Relaxed structures: Al3GaN4

Hydrostatic pressure was applied to Al3GaN4. The atoms and the lattice relaxed at each pressure.

Al3GaN4 (Pm-3m), at 4 GPa, relaxed in PBEsol (Quantum ESPRESSO):
{"group": "Pm-3m", "cell": {"a": 4.077}, "sites": [["Al", "3d", 0, 0, 0.5], ["Ga", "1b", 0.5, 0.5, 0.5], ["N", "1a", 0, 0, 0], ["N", "3c", 0, 0.5, 0.5]]}

Al3GaN4 (Pm-3m), at 8 GPa, relaxed in PBEsol (Quantum ESPRESSO):
{"group": "Pm-3m", "cell": {"a": 4.058}, "sites": [["Al", "3d", 0, 0, 0.5], ["Ga", "1b", 0.5, 0.5, 0.5], ["N", "1a", 0, 0, 0], ["N", "3c", 0, 0.5, 0.5]]}

Al3GaN4 (Pm-3m), at 16 GPa, relaxed in PBEsol (Quantum ESPRESSO):
{"group": "Pm-3m", "cell": {"a": 4.022}, "sites": [["Al", "3d", 0, 0, 0.5], ["Ga", "1b", 0.5, 0.5, 0.5], ["N", "1a", 0, 0, 0], ["N", "3c", 0, 0.5, 0.5]]}
